Relaxed structures from a DFT study of C on Ge's site at the 30° Shockley partial in Ge (Fd-3m)

They can include metastable forms and reference structures, such as a clean host or a free molecule. Learned potentials proposed many of the starting structures, and made any amorphous part.

The defect in the dipole's cell (CGe575, charge +2), relaxed in r2SCAN:
576
Lattice="21.4749 -19.7064 0.976 20.3655 19.7064 -0.8394 0 0 16.0607" pbc="T T T"
Ge 12.511 9.425 -0.338
Ge 28.791 10.203 -0.256
Ge 17.222 6.146 -0.164
Ge 26.494 6.965 -0.199
Ge 19.522 9.419 -0.153
Ge 26.474 9.412 -0.202
Ge 14.849 10.24 -0.216
Ge 21.843 10.232 -0.152
Ge 14.874 12.713 -0.189
Ge 17.282 3.685 -0.094
Ge 24.293 3.686 -0.06
Ge 24.192 6.14 -0.138
Ge 19.545 6.957 -0.137
Ge 21.85 12.694 -0.119
Ge 17.214 13.519 -0.129
Ge 24.166 13.511 -0.149
Ge 24.204 15.97 -0.078
Ge 21.976 2.865 -0.042
Ge 17.274 15.983 -0.043
Ge 19.614 16.809 -0.026
Ge 19.754 -0.412 0.089
Ge 15.198 0.403 0.074
Ge 22.057 0.407 0.068
Ge 19.895 -2.869 0.195
Ge 12.932 -0.432 0.155
Ge 12.969 -2.905 0.289
Ge 26.894 -2.86 0.267
Ge 29.329 -6.943 0.427
Ge 10.748 -6.311 0.462
Ge 31.663 -6.086 0.528
Ge 10.739 -3.902 0.459
Ge 31.662 -3.589 0.465
Ge 8.419 -7.059 0.594
Ge 6.141 -2.9 0.698
Ge 34.019 -2.799 0.888
Ge 6.204 -0.413 0.873
Ge 3.946 0.428 0.975
Ge 41.288 -0.424 1.112
Ge 39.001 0.421 1.179
Ge 4.229 2.887 1.206
Ge 6.598 3.689 1.28
Ge 34.237 -0.334 1.356
Ge 6.647 6.157 1.371
Ge 34.459 3.781 1.566
Ge 34.586 6.208 1.554
Ge 8.996 6.943 1.581
Ge 11.345 10.274 1.641
Ge 13.709 6.138 1.745
Ge 29.992 6.911 1.725
Ge 29.968 9.376 1.733
Ge 9.598 -0.656 1.792
Ge 11.432 2.811 1.752
Ge 13.754 3.671 1.831
Ge 27.668 6.162 1.793
Ge 16.037 6.96 1.826
Ge 16.024 9.426 1.805
Ge 18.354 10.238 1.85
Ge 25.313 10.223 1.814
Ge 25.313 12.675 1.84
Ge 18.464 2.863 1.937
Ge 20.781 3.679 1.942
Ge 27.801 3.721 1.883
Ge 20.713 6.138 1.88
Ge 23.027 6.954 1.869
Ge 23 9.41 1.853
Ge 18.37 12.702 1.883
Ge 20.696 13.518 1.896
Ge 30.091 -0.387 2.015
Ge 25.575 0.417 2.022
Ge 25.49 2.872 1.958
Ge 32.087 3.116 1.998
Ge 20.749 15.979 1.977
Ge 23.071 16.807 1.951
Ge 16.287 -0.421 2.135
Ge 23.269 -0.408 2.064
Ge 11.746 0.383 2.134
Ge 18.589 0.406 2.093
Ge 18.756 -16.812 2.2
Ge 21.079 -15.984 2.174
Ge 21.077 -3.684 2.213
Ge 16.421 -2.88 2.228
Ge 23.393 -2.864 2.217
Ge 21.14 -13.524 2.256
Ge 16.527 -12.688 2.313
Ge 23.465 -12.706 2.269
Ge 16.524 -10.239 2.34
Ge 23.485 -10.242 2.302
Ge 18.836 -9.419 2.301
Ge 25.813 -9.428 2.348
Ge 18.817 -6.962 2.285
Ge 25.804 -6.961 2.326
Ge 21.132 -6.143 2.274
Ge 14.127 -3.717 2.295
Ge 28.09 -3.672 2.319
Ge 14.171 -6.175 2.352
Ge 28.131 -6.139 2.407
Ge 9.581 -3.013 2.431
Ge 30.406 -2.812 2.397
Ge 32.207 0.691 2.383
Ge 30.492 -10.275 2.511
Ge 11.896 -9.476 2.462
Ge 11.88 -7.034 2.483
Ge 32.84 -6.945 2.571
Ge 7.258 -6.23 2.608
Ge 7.277 -3.787 2.652
Ge 35.184 -6.148 2.781
Ge 7.577 0.375 2.8
Ge 35.224 -3.673 2.874
Ge 37.597 -2.89 2.946
Ge 2.828 -0.426 2.975
Ge 0.541 0.417 3.041
Ge 37.88 -0.432 3.177
Ge 35.627 0.423 3.28
Ge 7.797 2.824 3.271
Ge 35.694 2.904 3.456
Ge 10.173 6.083 3.624
Ge 33.376 6.92 3.574
Ge 10.17 3.586 3.685
C 31.108 3.856 3.705
Ge 31.1 5.906 3.691
Ge 12.508 6.94 3.725
Ge 12.511 9.426 3.678
Ge 28.793 10.218 3.732
Ge 29.186 3.039 3.833
Ge 26.513 6.961 3.819
Ge 26.478 9.412 3.81
Ge 14.846 10.246 3.798
Ge 14.866 12.721 3.827
Ge 14.95 2.855 3.883
Ge 17.275 3.679 3.922
Ge 24.272 3.684 3.93
Ge 17.215 6.142 3.851
Ge 24.204 6.141 3.872
Ge 19.538 6.955 3.877
Ge 19.521 9.418 3.86
Ge 21.842 10.234 3.862
Ge 21.856 12.696 3.892
Ge 17.207 13.522 3.893
Ge 24.175 13.512 3.862
Ge 24.224 15.973 3.931
Ge 28.982 0.518 3.997
Ge 21.963 2.863 3.958
Ge 17.26 15.985 3.982
Ge 19.598 16.809 3.996
Ge 19.797 -0.415 4.089
Ge 26.701 -0.346 4.078
Ge 15.074 0.4 4.122
Ge 22.099 0.406 4.065
Ge 22.211 -16.816 4.179
Ge 17.631 -15.972 4.228
Ge 24.552 -15.987 4.197
Ge 17.59 -3.705 4.235
Ge 24.59 -3.662 4.247
Ge 19.896 -2.875 4.207
Ge 12.765 -0.456 4.232
Ge 17.676 -13.515 4.302
Ge 24.62 -13.524 4.281
Ge 19.991 -12.696 4.272
Ge 26.959 -12.713 4.344
Ge 20.001 -10.234 4.304
Ge 22.322 -9.416 4.306
Ge 15.331 -7.003 4.345
Ge 22.308 -6.951 4.29
Ge 17.641 -6.167 4.293
Ge 24.632 -6.131 4.317
Ge 12.97 -2.906 4.309
Ge 26.913 -2.815 4.287
Ge 13.027 -10.331 4.436
Ge 26.987 -10.241 4.369
Ge 15.338 -9.466 4.356
Ge 29.336 -6.943 4.441
Ge 29.326 -9.428 4.49
Ge 10.7 -6.179 4.483
Ge 31.673 -6.088 4.539
Ge 10.681 -3.715 4.489
Ge 31.682 -3.592 4.473
Ge 8.41 -7.036 4.598
Ge 6.185 -2.931 4.703
Ge 6.4 -0.462 4.82
Ge 34.059 -2.821 4.879
Ge 4.097 0.407 4.94
Ge 32.284 0.689 4.915
Ge 41.219 -0.424 5.172
Ge 38.93 0.419 5.249
Ge 4.251 2.877 5.211
Ge 34.425 -0.376 5.261
Ge 32.133 3.115 5.335
Ge 6.612 3.68 5.277
Ge 34.503 3.792 5.432
Ge 6.656 6.152 5.375
Ge 34.599 6.219 5.552
Ge 9.001 6.941 5.591
Ge 29.984 6.915 5.686
Ge 29.964 9.377 5.699
Ge 11.344 10.274 5.656
Ge 11.4 2.794 5.783
Ge 27.802 3.713 5.819
Ge 13.697 6.126 5.765
Ge 27.666 6.157 5.831
Ge 16.029 6.952 5.841
Ge 16.021 9.42 5.816
Ge 25.312 10.22 5.827
Ge 30.276 -0.35 5.936
Ge 18.468 2.865 5.948
Ge 25.483 2.875 5.915
Ge 13.736 3.653 5.852
Ge 20.715 6.14 5.89
Ge 23.029 6.953 5.876
Ge 23 9.41 5.866
Ge 18.353 10.232 5.864
Ge 18.374 12.696 5.894
Ge 25.307 12.671 5.859
Ge 20.7 13.516 5.907
Ge 20.783 3.681 5.951
Ge 20.757 15.977 5.984
Ge 23.082 16.807 5.957
Ge 16.325 -0.422 6.099
Ge 23.24 -0.409 6.105
Ge 18.617 0.408 6.073
Ge 25.534 0.421 6.079
Ge 18.739 -16.813 6.226
Ge 21.066 -15.983 6.2
Ge 21.074 -3.684 6.228
Ge 16.426 -2.881 6.233
Ge 23.388 -2.865 6.232
Ge 21.134 -13.522 6.276
Ge 16.536 -12.68 6.322
Ge 23.46 -12.7 6.288
Ge 23.485 -10.235 6.318
Ge 18.839 -9.417 6.314
Ge 18.816 -6.961 6.303
Ge 25.813 -6.951 6.34
Ge 21.13 -6.143 6.29
Ge 14.133 -3.72 6.312
Ge 28.113 -3.649 6.331
Ge 11.574 0.357 6.255
Ge 16.527 -10.233 6.353
Ge 11.895 -9.481 6.442
Ge 25.816 -9.42 6.364
Ge 11.884 -7.04 6.44
Ge 14.177 -6.178 6.355
Ge 28.144 -6.124 6.416
Ge 30.445 -2.789 6.402
Ge 30.493 -10.278 6.526
Ge 32.835 -6.945 6.591
Ge 7.25 -6.234 6.627
Ge 9.548 -3.002 6.579
Ge 7.254 -3.794 6.701
Ge 35.176 -6.149 6.803
Ge 35.214 -3.675 6.901
Ge 2.896 -0.424 6.932
Ge 7.39 0.413 6.922
Ge 37.575 -2.881 6.972
Ge 0.607 0.418 7.01
Ge 37.73 -0.412 7.241
Ge 9.528 -0.649 7.252
Ge 7.76 2.847 7.307
Ge 35.425 0.453 7.368
Ge 35.574 2.92 7.45
Ge 31.152 3.714 7.608
Ge 10.164 6.087 7.644
Ge 33.43 7.008 7.582
Ge 10.152 3.592 7.709
Ge 31.133 6.164 7.701
Ge 12.503 6.94 7.742
Ge 12.511 9.424 7.692
Ge 28.79 10.204 7.721
Ge 26.495 6.961 7.838
Ge 26.475 9.409 7.824
Ge 14.849 10.239 7.812
Ge 14.874 12.712 7.836
Ge 14.964 2.854 7.894
Ge 28.875 2.907 7.869
Ge 17.281 3.686 7.934
Ge 24.289 3.686 7.924
Ge 17.221 6.148 7.864
Ge 24.192 6.141 7.887
Ge 19.544 6.958 7.891
Ge 19.522 9.419 7.876
Ge 21.842 10.232 7.878
Ge 21.849 12.694 7.91
Ge 17.214 13.518 7.901
Ge 24.165 13.511 7.879
Ge 29.08 0.458 7.954
Ge 21.973 2.866 7.962
Ge 17.274 15.981 7.985
Ge 24.202 15.97 7.952
Ge 19.613 16.809 8.004
Ge 19.753 -0.411 8.115
Ge 26.775 -0.404 8.06
Ge 15.198 0.403 8.103
Ge 22.056 0.408 8.09
Ge 22.226 -16.815 8.187
Ge 17.555 -15.984 8.23
Ge 24.564 -15.989 8.201
Ge 19.895 -2.869 8.223
Ge 12.932 -0.432 8.183
Ge 17.655 -13.525 8.32
Ge 24.626 -13.526 8.289
Ge 19.975 -12.707 8.289
Ge 19.993 -10.244 8.319
Ge 22.315 -9.425 8.321
Ge 22.302 -6.962 8.304
Ge 17.643 -6.149 8.309
Ge 24.626 -6.146 8.33
Ge 17.59 -3.69 8.251
Ge 24.573 -3.683 8.259
Ge 12.969 -2.905 8.316
Ge 26.896 -2.858 8.299
Ge 26.966 -12.721 8.353
Ge 26.988 -10.247 8.382
Ge 15.362 -9.43 8.372
Ge 15.336 -6.977 8.363
Ge 13.052 -10.252 8.451
Ge 29.325 -9.43 8.504
Ge 29.33 -6.944 8.456
Ge 10.748 -6.311 8.486
Ge 10.739 -3.902 8.485
Ge 31.669 -3.592 8.497
Ge 8.419 -7.059 8.596
Ge 31.663 -6.089 8.558
Ge 6.14 -2.9 8.727
Ge 34.037 -2.834 8.915
Ge 6.203 -0.413 8.903
Ge 3.944 0.428 9.006
Ge 41.285 -0.423 9.142
Ge 38.996 0.417 9.206
Ge 4.224 2.887 9.239
Ge 6.595 3.688 9.313
Ge 34.254 -0.389 9.387
Ge 6.646 6.156 9.402
Ge 34.548 3.77 9.532
Ge 34.58 6.208 9.576
Ge 8.995 6.942 9.611
Ge 32.247 2.998 9.706
Ge 29.96 7.006 9.707
Ge 29.946 9.443 9.725
Ge 11.344 10.27 9.671
Ge 9.598 -0.657 9.821
Ge 11.434 2.81 9.784
Ge 13.71 6.138 9.776
Ge 27.666 6.157 9.834
Ge 16.024 9.428 9.835
Ge 25.316 10.225 9.841
Ge 13.757 3.671 9.863
Ge 27.716 3.704 9.886
Ge 20.713 6.139 9.908
Ge 16.038 6.961 9.856
Ge 23.027 6.952 9.896
Ge 23.003 9.41 9.881
Ge 18.355 10.237 9.881
Ge 18.37 12.702 9.914
Ge 25.314 12.675 9.867
Ge 20.696 13.517 9.927
Ge 30.093 -0.393 10.049
Ge 25.559 0.411 10.047
Ge 18.469 2.866 9.962
Ge 25.425 2.869 9.953
Ge 20.788 3.68 9.962
Ge 20.748 15.979 10.008
Ge 23.071 16.806 9.982
Ge 23.258 -0.414 10.089
Ge 18.591 0.409 10.12
Ge 18.725 -16.814 10.216
Ge 21.056 -15.987 10.198
Ge 21.072 -3.687 10.241
Ge 23.386 -2.871 10.245
Ge 16.288 -0.417 10.163
Ge 11.747 0.382 10.164
Ge 21.134 -13.527 10.287
Ge 16.522 -12.688 10.343
Ge 23.461 -12.71 10.299
Ge 23.481 -10.245 10.332
Ge 18.838 -9.42 10.329
Ge 18.816 -6.962 10.314
Ge 21.13 -6.146 10.303
Ge 14.129 -3.71 10.322
Ge 16.424 -2.876 10.257
Ge 16.526 -10.236 10.369
Ge 25.81 -9.432 10.377
Ge 25.8 -6.966 10.356
Ge 14.174 -6.166 10.379
Ge 28.129 -6.146 10.436
Ge 28.086 -3.679 10.35
Ge 30.406 -2.82 10.429
Ge 32.238 0.651 10.39
Ge 30.491 -10.277 10.542
Ge 11.898 -9.463 10.488
Ge 11.883 -7.024 10.509
Ge 9.582 -3.015 10.459
Ge 32.84 -6.949 10.602
Ge 7.262 -6.238 10.626
Ge 7.279 -3.794 10.675
Ge 35.188 -6.165 10.812
Ge 7.576 0.373 10.83
Ge 35.235 -3.698 10.905
Ge 37.601 -2.897 10.977
Ge 2.825 -0.426 11.005
Ge 0.537 0.416 11.071
Ge 37.885 -0.439 11.209
Ge 35.627 0.396 11.313
Ge 7.798 2.822 11.302
Ge 35.681 2.881 11.489
Ge 33.429 7.01 11.604
Ge 10.171 3.584 11.716
Ge 31.1 3.871 11.729
Ge 10.174 6.082 11.655
Ge 31.095 6.279 11.723
Ge 12.511 9.425 11.709
Ge 12.509 6.939 11.756
Ge 26.505 6.968 11.848
Ge 26.478 9.42 11.841
Ge 14.847 10.244 11.832
Ge 28.79 10.233 11.762
Ge 14.957 2.856 11.914
Ge 28.869 2.887 11.89
Ge 17.216 6.142 11.882
Ge 24.199 6.141 11.902
Ge 19.541 6.954 11.908
Ge 19.524 9.417 11.891
Ge 21.846 10.231 11.893
Ge 14.867 12.718 11.864
Ge 21.859 12.694 11.923
Ge 17.207 13.519 11.925
Ge 24.178 13.512 11.892
Ge 28.905 0.417 12.028
Ge 21.955 2.865 11.988
Ge 17.285 3.68 11.954
Ge 24.258 3.684 11.96
Ge 17.261 15.983 12.016
Ge 24.225 15.972 11.961
Ge 19.597 16.809 12.029
Ge 19.797 -0.411 12.119
Ge 26.641 -0.415 12.108
Ge 22.098 0.407 12.095
Ge 22.191 -16.816 12.208
Ge 24.539 -15.989 12.227
Ge 19.9 -2.869 12.237
Ge 15.077 0.402 12.153
Ge 17.616 -15.982 12.262
Ge 17.665 -13.523 12.333
Ge 24.616 -13.526 12.312
Ge 19.981 -12.704 12.303
Ge 19.994 -10.242 12.335
Ge 22.314 -9.428 12.336
Ge 22.295 -6.966 12.321
Ge 17.654 -6.15 12.323
Ge 24.617 -6.154 12.347
Ge 17.596 -3.693 12.265
Ge 24.562 -3.694 12.277
Ge 12.972 -2.903 12.34
Ge 26.877 -2.864 12.317
Ge 12.767 -0.455 12.262
Ge 26.956 -12.715 12.374
Ge 26.984 -10.244 12.4
Ge 15.368 -9.423 12.386
Ge 15.347 -6.972 12.375
Ge 13.068 -10.265 12.466
Ge 29.324 -9.432 12.52
Ge 29.333 -6.948 12.471
Ge 10.702 -6.176 12.514
Ge 10.683 -3.713 12.519
Ge 31.683 -3.601 12.504
Ge 8.408 -7.027 12.628
Ge 31.671 -6.095 12.569
Ge 6.189 -2.942 12.733
Ge 6.402 -0.469 12.85
Ge 34.069 -2.857 12.909
Ge 4.098 0.403 12.969
Ge 32.307 0.646 12.965
Ge 41.219 -0.425 13.204
Ge 4.248 2.875 13.237
Ge 34.439 -0.426 13.292
Ge 38.929 0.416 13.283
Ge 6.61 3.68 13.305
Ge 6.655 6.151 13.406
Ge 34.572 3.778 13.52
Ge 34.588 6.214 13.59
Ge 9.001 6.941 13.621
Ge 32.283 2.989 13.683
Ge 11.343 10.273 13.687
Ge 11.403 2.793 13.813
Ge 13.698 6.125 13.796
Ge 29.955 7.01 13.764
Ge 16.023 9.42 13.849
Ge 29.945 9.445 13.767
Ge 13.739 3.653 13.882
Ge 27.709 3.706 13.89
Ge 20.716 6.14 13.923
Ge 27.661 6.159 13.852
Ge 16.031 6.951 13.873
Ge 23.029 6.951 13.91
Ge 23.002 9.408 13.899
Ge 18.354 10.231 13.895
Ge 25.314 10.223 13.86
Ge 18.375 12.695 13.926
Ge 25.307 12.673 13.891
Ge 20.702 13.515 13.937
Ge 30.263 -0.366 13.956
Ge 18.476 2.866 13.985
Ge 25.42 2.869 13.978
Ge 20.794 3.681 13.993
Ge 20.759 15.977 14.015
Ge 23.084 16.806 13.987
Ge 16.327 -0.419 14.131
Ge 23.228 -0.416 14.139
Ge 18.62 0.409 14.106
Ge 25.519 0.411 14.112
Ge 21.051 -15.986 14.237
Ge 18.718 -16.815 14.27
Ge 21.129 -13.524 14.307
Ge 23.456 -12.704 14.318
Ge 23.481 -10.239 14.349
Ge 18.839 -9.419 14.347
Ge 18.814 -6.962 14.335
Ge 21.127 -6.147 14.322
Ge 14.135 -3.714 14.344
Ge 21.068 -3.688 14.26
Ge 16.429 -2.877 14.265
Ge 23.38 -2.872 14.264
Ge 11.575 0.356 14.287
Ge 16.528 -12.684 14.354
Ge 16.528 -10.233 14.385
Ge 25.812 -9.425 14.396
Ge 25.807 -6.958 14.371
Ge 14.18 -6.169 14.388
Ge 28.139 -6.133 14.447
Ge 28.103 -3.661 14.36
Ge 30.434 -2.801 14.428
Ge 11.899 -9.467 14.478
Ge 11.887 -7.03 14.474
Ge 30.492 -10.278 14.556
Ge 32.834 -6.946 14.622
Ge 9.549 -3.004 14.611
Ge 7.255 -6.245 14.669
Ge 7.258 -3.802 14.737
Ge 35.176 -6.149 14.842
Ge 35.211 -3.675 14.947
Ge 37.573 -2.881 15.005
Ge 2.897 -0.425 14.963
Ge 0.608 0.418 15.041
Ge 7.391 0.411 14.952
Ge 9.529 -0.65 15.284
Ge 37.73 -0.411 15.277
Ge 7.761 2.846 15.334
Ge 35.426 0.458 15.392
Ge 35.581 2.924 15.552
Ge 33.431 7.008 15.623
Ge 10.152 3.592 15.737
Ge 10.164 6.087 15.674
Ge 31.133 6.166 15.729
Ge 31.151 3.718 15.819
Ge 12.503 6.94 15.772
Ge 14.965 2.853 15.926
Ge 28.869 2.902 15.894
Ge 29.076 0.453 15.979
Ge 26.771 -0.407 16.087
Ge 22.229 -16.815 16.215
Ge 24.567 -15.99 16.229
Ge 17.562 -15.983 16.304
Ge 24.626 -13.526 16.319
Ge 19.976 -12.706 16.321
Ge 22.302 -6.962 16.336
Ge 17.643 -6.149 16.341
Ge 17.59 -3.69 16.284
Ge 24.572 -3.684 16.29
Ge 17.656 -13.524 16.352
Ge 26.966 -12.72 16.384
Ge 19.993 -10.243 16.352
Ge 26.988 -10.246 16.413
Ge 15.362 -9.43 16.403
Ge 22.315 -9.425 16.354
Ge 15.335 -6.978 16.395
Ge 24.625 -6.147 16.362
Ge 13.052 -10.252 16.482
Ge 29.325 -9.429 16.535
